Relaxed structures from a DFT study of Si substituting for Ni at the (011) twin boundary in MnP-type NiSi

They can include metastable forms and reference structures, such as a clean host or a free molecule. Learned potentials proposed many of the starting structures, and made any amorphous part.

A slab (Ni79Si81), relaxed in r2SCAN with the first 24 atoms held:
160
Lattice="5.111 6.4961 0 -5.111 6.4961 0 0 0 40.47" pbc="T T F"
Si -0.293 2.347 19.711
Si 0.298 5.595 19.711
Si -0.293 8.843 19.711
Si 0.298 12.091 19.711
Si -2.95 4.055 20.719
Si 2.161 4.055 20.719
Si -2.156 7.303 20.719
Si 2.955 7.303 20.719
Ni 1.278 2.13 21.662
Ni -1.276 2.772 21.68
Ni -1.273 5.379 21.662
Ni 3.838 5.378 21.662
Ni -3.829 6.02 21.68
Ni 1.282 6.02 21.68
Ni 1.278 8.627 21.662
Ni -1.276 9.268 21.68
Si -0.399 0.802 22.62
Si 0.404 4.05 22.62
Si -0.399 7.298 22.62
Si 0.404 10.546 22.62
Si -2.842 5.568 23.636
Si 2.269 5.568 23.636
Si -2.263 8.816 23.636
Si 2.848 8.816 23.636
Si -0.598 11.099 6.336
Si 2.057 5.665 6.4
Si -2.945 5.775 6.522
Si 2.994 8.971 6.479
Si -2.174 9.292 6.558
Ni 3.841 6.897 7.18
Ni -1.277 7.148 7.194
Ni 1.142 3.823 7.318
Ni 1.333 10.332 7.268
Ni -3.754 7.703 7.444
Ni -1.365 4.411 7.548
Ni 1.363 7.671 7.46
Si -0.34 9.056 8.141
Si -0.382 2.422 8.221
Si 0.3 5.786 8.209
Si 0.361 12.308 8.333
Si 2.241 4.221 9.206
Si -2.233 7.421 9.22
Si 2.884 7.421 9.203
Si -2.876 4.218 9.292
Ni 1.239 2.264 10.006
Ni 1.229 8.772 9.999
Ni -1.221 5.527 10.062
Ni 3.876 5.533 10.071
Ni -1.303 2.824 10.349
Ni 1.301 6.106 10.337
Ni -1.31 9.356 10.264
Ni -3.785 6.093 10.427
Si 0.378 4.15 11.113
Si -0.362 7.436 11.125
Si 0.344 10.637 11.119
Si -0.356 0.912 11.151
Si -2.176 5.815 12.127
Si 2.905 5.818 12.113
Si -2.896 9.041 12.066
Si 2.196 9.047 12.078
Ni -1.233 3.858 12.876
Ni -3.866 7.111 12.894
Ni 1.232 7.117 12.886
Ni -1.244 10.356 12.87
Ni 1.317 4.439 13.207
Ni -1.313 7.696 13.23
Ni 3.793 7.709 13.223
Ni 1.313 10.942 13.197
Si 0.371 2.502 13.998
Si -0.355 5.744 14.003
Si 0.362 9.006 14
Si -0.363 12.25 13.997
Si -2.197 4.113 14.957
Si 2.918 4.113 14.956
Si -2.913 7.363 14.972
Si 2.196 7.363 14.965
Ni -1.238 2.17 15.738
Ni -3.871 5.415 15.738
Ni 1.242 5.414 15.742
Ni -1.234 8.667 15.743
Ni 1.318 2.752 16.084
Ni -1.312 5.997 16.085
Ni 3.798 5.997 16.084
Ni 1.316 9.247 16.087
Si 0.368 0.804 16.874
Si -0.365 4.05 16.876
Si 0.369 7.298 16.878
Si -0.366 10.547 16.878
Si -2.903 5.647 17.824
Si 2.209 5.647 17.827
Si -2.203 8.897 17.828
Si 2.907 8.896 17.825
Ni 1.242 3.716 18.6
Ni -1.238 6.965 18.601
Ni 3.874 6.965 18.599
Ni 1.242 10.213 18.6
Ni -1.333 4.27 18.978
Ni -3.773 7.517 18.979
Ni 1.339 7.518 18.98
Ni -1.334 10.766 18.981
Ni -1.215 4.238 24.356
Ni -3.89 7.486 24.355
Ni 1.221 7.486 24.355
Ni -1.215 10.735 24.354
Ni 1.318 3.692 24.743
Ni -1.312 6.94 24.744
Ni 3.799 6.94 24.743
Ni 1.318 10.188 24.743
Si -0.34 2.37 25.515
Si 0.346 5.619 25.515
Si -0.339 8.867 25.515
Si 0.346 12.115 25.516
Si -2.185 4.018 26.464
Si 2.926 4.018 26.464
Si -2.919 7.266 26.464
Si 2.192 7.266 26.464
Ni 1.244 2.715 27.267
Ni -1.238 5.963 27.267
Ni 3.873 5.963 27.267
Ni 1.244 9.211 27.267
Ni -1.315 2.132 27.596
Ni -3.79 5.38 27.596
Ni 1.322 5.38 27.595
Ni -1.315 8.628 27.596
Si 0.357 0.826 28.376
Si -0.351 4.075 28.376
Si 0.357 7.322 28.375
Si -0.351 10.571 28.376
Si -2.192 5.675 29.345
Si 2.919 5.675 29.345
Si -2.913 8.923 29.345
Si 2.198 8.923 29.345
Ni 1.252 4.366 30.13
Ni -1.246 7.614 30.131
Ni 3.865 7.614 30.131
Ni 1.252 10.862 30.131
Ni -1.32 3.785 30.438
Ni -3.785 7.033 30.439
Ni 1.326 7.033 30.438
Ni -1.32 10.281 30.438
Si 0.34 2.473 31.209
Si -0.333 5.721 31.209
Si 0.34 8.969 31.209
Si -0.334 12.217 31.209
Si -2.898 3.954 32.261
Si 2.213 3.955 32.261
Si -2.207 7.202 32.261
Si 2.904 7.202 32.261
Ni -1.206 2.642 32.952
Ni -3.899 5.891 32.952
Ni 1.212 5.891 32.953
Ni -1.206 9.139 32.952
Ni 1.279 2.008 33.188
Ni -1.272 5.256 33.188
Ni 3.839 5.256 33.188
Ni 1.279 8.504 33.188
Si -0.4 0.706 33.964
Si 0.406 3.954 33.965
Si -0.4 7.202 33.964
Si 0.406 10.45 33.965

A slab (Ni79Si81), relaxed in r2SCAN with the first 24 atoms held:
160
Lattice="5.111 6.4961 0 -5.111 6.4961 0 0 0 40.47" pbc="T T F"
Si -0.293 2.347 19.711
Si 0.298 5.595 19.711
Si -0.293 8.843 19.711
Si 0.298 12.091 19.711
Si -2.95 4.055 20.719
Si 2.161 4.055 20.719
Si -2.156 7.303 20.719
Si 2.955 7.303 20.719
Ni 1.278 2.13 21.662
Ni -1.276 2.772 21.68
Ni -1.273 5.379 21.662
Ni 3.838 5.378 21.662
Ni -3.829 6.02 21.68
Ni 1.282 6.02 21.68
Ni 1.278 8.627 21.662
Ni -1.276 9.268 21.68
Si -0.399 0.802 22.62
Si 0.404 4.05 22.62
Si -0.399 7.298 22.62
Si 0.404 10.546 22.62
Si -2.842 5.568 23.636
Si 2.269 5.568 23.636
Si -2.263 8.816 23.636
Si 2.848 8.816 23.636
Si -2.959 5.7 6.503
Si 2.153 5.7 6.503
Si -2.153 8.949 6.504
Si 2.958 8.949 6.503
Ni 1.281 3.754 7.287
Ni -1.281 7.002 7.286
Ni 3.83 7.002 7.286
Ni 1.281 10.25 7.287
Ni -1.345 4.391 7.514
Ni -3.766 7.639 7.514
Ni 1.346 7.639 7.514
Ni -1.345 10.887 7.515
Si -0.35 2.453 8.211
Si 0.35 5.702 8.211
Si -0.349 8.949 8.211
Si 0.35 12.198 8.211
Si -2.887 4.217 9.262
Si 2.224 4.217 9.262
Si -2.223 7.464 9.261
Si 2.888 7.464 9.261
Ni 1.231 2.283 10.027
Ni -1.23 5.531 10.027
Ni 3.881 5.53 10.027
Ni 1.231 8.779 10.027
Ni -1.307 2.858 10.345
Ni -3.803 6.106 10.345
Ni 1.308 6.106 10.345
Ni -1.307 9.354 10.345
Si -0.357 0.921 11.129
Si 0.358 4.169 11.129
Si -0.357 7.417 11.13
Si 0.358 10.665 11.129
Si -2.199 5.81 12.093
Si 2.912 5.81 12.093
Si -2.911 9.058 12.093
Si 2.2 9.058 12.093
Ni -1.238 3.867 12.882
Ni -3.871 7.115 12.882
Ni 1.24 7.115 12.882
Ni -1.238 10.363 12.882
Ni 1.317 4.451 13.209
Ni -1.316 7.699 13.209
Ni 3.795 7.699 13.209
Ni 1.317 10.947 13.209
Si 0.363 2.507 13.998
Si -0.361 5.755 13.998
Si 0.364 9.003 13.998
Si -0.362 12.251 13.998
Si -2.195 4.115 14.962
Si 2.916 4.116 14.962
Si -2.913 7.363 14.962
Si 2.198 7.363 14.962
Ni -1.237 2.17 15.738
Ni -3.871 5.418 15.737
Ni 1.24 5.418 15.737
Ni -1.237 8.666 15.737
Ni 1.316 2.751 16.085
Ni -1.313 5.999 16.085
Ni 3.798 5.999 16.086
Ni 1.316 9.247 16.085
Si 0.368 0.804 16.876
Si -0.364 4.052 16.876
Si 0.367 7.3 16.876
Si -0.364 10.548 16.876
Si -2.904 5.648 17.825
Si 2.207 5.648 17.825
Si -2.203 8.896 17.825
Si 2.908 8.896 17.825
Ni 1.242 3.716 18.601
Ni -1.238 6.964 18.601
Ni 3.873 6.964 18.602
Ni 1.242 10.213 18.601
Ni -1.334 4.271 18.977
Ni -3.772 7.519 18.977
Ni 1.338 7.519 18.977
Ni -1.334 10.767 18.977
Ni -1.215 4.238 24.359
Ni -3.891 7.485 24.353
Ni 1.221 7.486 24.356
Ni -1.215 10.736 24.36
Ni 1.318 3.692 24.745
Ni -1.313 6.94 24.747
Ni 3.797 6.941 24.743
Ni 1.319 10.187 24.741
Si -0.339 2.369 25.517
Si 0.348 5.62 25.515
Si -0.339 8.868 25.508
Si 0.344 12.114 25.515
Si -2.186 4.011 26.464
Si 2.925 4.014 26.466
Si -2.93 7.255 26.461
Si 2.192 7.263 26.464
Ni 1.241 2.711 27.265
Ni -1.242 5.956 27.263
Ni 3.874 5.963 27.27
Ni 1.244 9.206 27.263
Ni -1.31 2.126 27.605
Ni -3.801 5.369 27.597
Ni 1.322 5.378 27.598
Ni -1.322 8.614 27.577
Si 0.369 0.827 28.384
Si -0.343 4.072 28.379
Si 0.359 7.322 28.365
Si -0.369 10.558 28.369
Si -2.208 5.666 29.328
Si 2.919 5.674 29.345
Si -2.914 8.945 29.343
Si 2.194 8.906 29.346
Ni -1.252 7.613 30.093
Ni 1.237 10.855 30.105
Ni 1.253 4.385 30.158
Ni 3.869 7.592 30.152
Ni -1.326 3.769 30.428
Ni 1.315 7.037 30.431
Ni -3.765 7.05 30.444
Ni -1.325 10.294 30.448
Si 0.343 2.474 31.221
Si -0.389 5.733 31.18
Si 0.311 8.959 31.223
Si -0.291 12.217 31.239
Si -2.91 3.973 32.19
Si 2.223 3.997 32.275
Si 2.927 7.183 32.289
Si -2.17 7.306 32.272
Ni 1.151 5.938 32.852
Ni -1.219 2.641 32.956
Ni -3.855 5.922 32.976
Ni -1.15 9.266 33.03
Ni 1.304 2.073 33.21
Ni -1.321 5.327 33.188
Ni 1.298 8.526 33.178
Si -1.005 11.639 33.55
Si 0.382 4.037 33.924
Si -0.384 7.271 34.017
Si -0.326 0.821 34.091
Si 1.003 10.454 34.334

A slab (Ni79Si81), relaxed in r2SCAN with the first 24 atoms held:
160
Lattice="5.111 6.4961 0 -5.111 6.4961 0 0 0 40.47" pbc="T T F"
Si -0.293 2.347 19.711
Si 0.298 5.595 19.711
Si -0.293 8.843 19.711
Si 0.298 12.091 19.711
Si -2.95 4.055 20.719
Si 2.161 4.055 20.719
Si -2.156 7.303 20.719
Si 2.955 7.303 20.719
Ni 1.278 2.13 21.662
Ni -1.276 2.772 21.68
Ni -1.273 5.379 21.662
Ni 3.838 5.378 21.662
Ni -3.829 6.02 21.68
Ni 1.282 6.02 21.68
Ni 1.278 8.627 21.662
Ni -1.276 9.268 21.68
Si -0.399 0.802 22.62
Si 0.404 4.05 22.62
Si -0.399 7.298 22.62
Si 0.404 10.546 22.62
Si -2.842 5.568 23.636
Si 2.269 5.568 23.636
Si -2.263 8.816 23.636
Si 2.848 8.816 23.636
Si 3.012 8.917 6.495
Si -2.986 5.658 6.591
Si -2.242 8.9 6.615
Si 2.342 5.518 6.72
Ni 1.253 3.696 7.341
Ni -1.299 6.957 7.289
Ni 3.852 6.984 7.316
Ni 1.337 10.173 7.32
Ni -1.327 4.355 7.53
Ni 1.372 7.601 7.516
Ni -3.815 7.534 7.662
Si -0.361 8.995 8.13
Si 0.187 11.988 8.138
Si 0.354 5.692 8.189
Si -0.382 2.423 8.277
Si -2.867 4.193 9.272
Si 2.245 4.181 9.269
Si 2.88 7.448 9.279
Si -2.177 7.466 9.278
Ni 1.236 2.256 10.043
Ni -1.215 5.511 10.034
Ni 3.872 5.512 10.038
Ni 1.229 8.766 10.036
Ni -3.809 6.103 10.252
Ni 1.31 6.087 10.342
Ni -1.287 9.352 10.311
Ni -1.313 2.833 10.393
Si -0.349 0.89 11.136
Si 0.374 4.149 11.131
Si -0.354 7.41 11.134
Si 0.369 10.678 11.113
Si -2.219 5.802 12.072
Si 2.906 5.807 12.103
Si -2.89 9.052 12.092
Si 2.187 9.051 12.105
Ni -1.24 3.864 12.877
Ni -3.865 7.114 12.88
Ni 1.234 7.108 12.889
Ni -1.229 10.363 12.875
Ni 1.321 4.444 13.214
Ni -1.316 7.685 13.218
Ni 3.798 7.699 13.211
Ni 1.318 10.939 13.212
Si 0.366 2.505 13.997
Si -0.364 5.741 13.997
Si 0.358 8.996 14.001
Si -0.354 12.251 13.997
Si -2.194 4.111 14.962
Si 2.921 4.112 14.958
Si -2.915 7.359 14.965
Si 2.198 7.36 14.965
Ni -1.236 2.166 15.738
Ni -3.87 5.412 15.743
Ni 1.242 5.412 15.739
Ni -1.237 8.662 15.742
Ni 1.317 2.748 16.084
Ni -1.313 5.996 16.083
Ni 3.801 5.996 16.083
Ni 1.316 9.244 16.086
Si 0.37 0.8 16.877
Si -0.365 4.048 16.875
Si 0.369 7.295 16.876
Si -0.366 10.544 16.877
Si -2.902 5.648 17.827
Si 2.209 5.647 17.825
Si -2.203 8.896 17.827
Si 2.908 8.896 17.825
Ni 1.242 3.717 18.6
Ni -1.237 6.964 18.601
Ni 3.874 6.964 18.6
Ni 1.242 10.213 18.6
Ni -1.333 4.27 18.977
Ni -3.772 7.519 18.979
Ni 1.339 7.518 18.977
Ni -1.334 10.767 18.978
Ni -3.89 7.486 24.35
Ni -1.216 4.24 24.363
Ni 1.22 7.486 24.357
Ni -1.215 10.734 24.356
Ni 1.316 3.69 24.739
Ni -1.312 6.941 24.748
Ni 3.797 6.94 24.742
Ni 1.32 10.189 24.745
Si -0.343 2.369 25.512
Si 0.347 5.618 25.52
Si -0.336 8.868 25.517
Si 0.346 12.116 25.512
Si -2.184 4.017 26.47
Si 2.921 4.015 26.462
Si -2.924 7.261 26.46
Si 2.185 7.266 26.465
Ni 1.238 2.71 27.252
Ni -1.238 5.964 27.272
Ni 3.871 5.968 27.257
Ni 1.246 9.213 27.279
Ni -1.319 2.128 27.595
Ni -3.792 5.381 27.594
Ni 1.317 5.38 27.601
Ni -1.314 8.62 27.589
Si 0.357 0.829 28.377
Si -0.355 4.07 28.38
Si 0.367 7.323 28.392
Si -0.363 10.575 28.356
Si -2.2 5.686 29.35
Si 2.922 5.695 29.337
Si -2.921 8.936 29.33
Si 2.203 8.936 29.363
Ni 1.24 4.397 30.11
Ni -1.247 7.623 30.114
Ni 3.868 7.62 30.135
Ni 1.239 10.872 30.113
Ni -3.794 7.054 30.444
Ni -1.32 10.293 30.415
Ni -1.319 3.811 30.459
Ni 1.335 7.062 30.476
Si 0.337 2.494 31.231
Si -0.328 5.75 31.237
Si 0.311 8.997 31.247
Si -0.342 12.218 31.252
Si -2.906 4.032 32.23
Si 2.237 4.058 32.15
Si -2.189 7.289 32.261
Si 2.928 7.303 32.294
Ni -1.202 2.743 32.998
Ni -3.886 5.978 32.962
Ni 1.256 5.966 32.973
Ni -1.225 9.25 33.072
Ni 1.337 2.137 33.221
Ni -1.304 5.358 33.22
Ni 1.28 8.605 33.218
Ni 3.864 5.356 33.341
Si -0.336 0.834 33.958
Si 0.313 4.08 34.037
Si -0.373 7.278 33.979
Si 0.552 10.568 34.102
Si 2.552 3.995 34.636
